Relaxed surfaces of SrPd2Al (Pmmn)

Miller indices refer to the conventional cell with roughly a = 4.4 Å, b = 6.8 Å, c = 6.0 Å. A slab's termination, or an adsorbate's site, needn't be the most stable one. Unless it was free, the lattice is the bulk crystal's, which may come from another functional.

A (001) slab with Sr2 beyond the crystal's formula (4 Al, 8 Pd and 6 Sr atoms), relaxed in r2SCAN:
18
Lattice="4.3048 0 0 0 6.9009 0 0 0 28.9705" pbc="T T F"
Sr 3.229 1.725 7.911
Sr 1.076 5.176 9.482
Pd 3.229 0.347 10.658
Pd 3.229 3.103 10.658
Al 1.076 1.725 10.788
Al 3.229 5.176 12.234
Pd 1.076 3.805 12.3
Pd 1.076 6.546 12.3
Sr 3.229 1.725 13.65
Sr 1.076 5.176 15.321
Pd 3.229 0.355 16.671
Al 1.076 1.725 16.737
Pd 3.229 3.096 16.671
Al 3.229 5.176 18.182
Pd 1.076 3.798 18.313
Pd 1.076 6.554 18.313
Sr 3.229 1.725 19.488
Sr 1.076 5.176 21.059

A (001) slab with Sr2 beyond the crystal's formula (8 Al, 16 Pd and 10 Sr atoms), relaxed in r2SCAN:
34
Lattice="4.3048 0 0 0 13.8017 0 0 0 28.9705" pbc="T T F"
Sr 3.229 1.73 7.894
Sr 1.076 5.306 9.5
Sr 1.076 11.95 9.505
Pd 3.229 0.328 10.598
Pd 3.229 3.121 10.596
Al 1.076 1.722 10.725
Pd 3.229 7.266 10.764
Al 1.076 8.631 10.832
Pd 3.229 9.992 10.769
Al 3.229 5.153 12.238
Pd 1.076 3.78 12.258
Al 3.229 12.1 12.25
Pd 1.076 13.471 12.265
Pd 1.076 6.52 12.359
Pd 1.076 10.739 12.368
Sr 3.229 1.715 13.623
Sr 3.229 8.638 13.67
Sr 1.076 5.164 15.301
Sr 1.076 12.087 15.348
Pd 3.229 3.063 16.603
Pd 3.229 7.282 16.612
Pd 3.229 0.33 16.705
Al 1.076 1.702 16.72
Al 1.076 8.648 16.733
Pd 3.229 10.021 16.713
Al 3.229 5.171 18.139
Pd 1.076 3.81 18.201
Pd 1.076 6.536 18.207
Al 3.229 12.08 18.245
Pd 1.076 10.681 18.374
Pd 1.076 13.474 18.372
Sr 3.229 1.852 19.466
Sr 3.229 8.496 19.471
Sr 1.076 12.072 21.077

A (001) slab (4 Al, 8 Pd and 4 Sr atoms), relaxed in r2SCAN:
16
Lattice="4.3048 0 0 0 6.9009 0 0 0 25.6203" pbc="T T F"
Sr 1.076 5.176 7.882
Pd 3.229 0.349 9.022
Pd 3.229 3.102 9.022
Al 1.076 1.725 9.076
Al 3.229 5.176 10.578
Pd 1.076 3.805 10.651
Pd 1.076 6.546 10.651
Sr 3.229 1.725 11.962
Sr 1.076 5.176 13.659
Pd 3.229 0.354 14.969
Al 1.076 1.725 15.043
Pd 3.229 3.096 14.969
Al 3.229 5.176 16.545
Pd 1.076 3.799 16.598
Pd 1.076 6.552 16.598
Sr 3.229 1.725 17.738
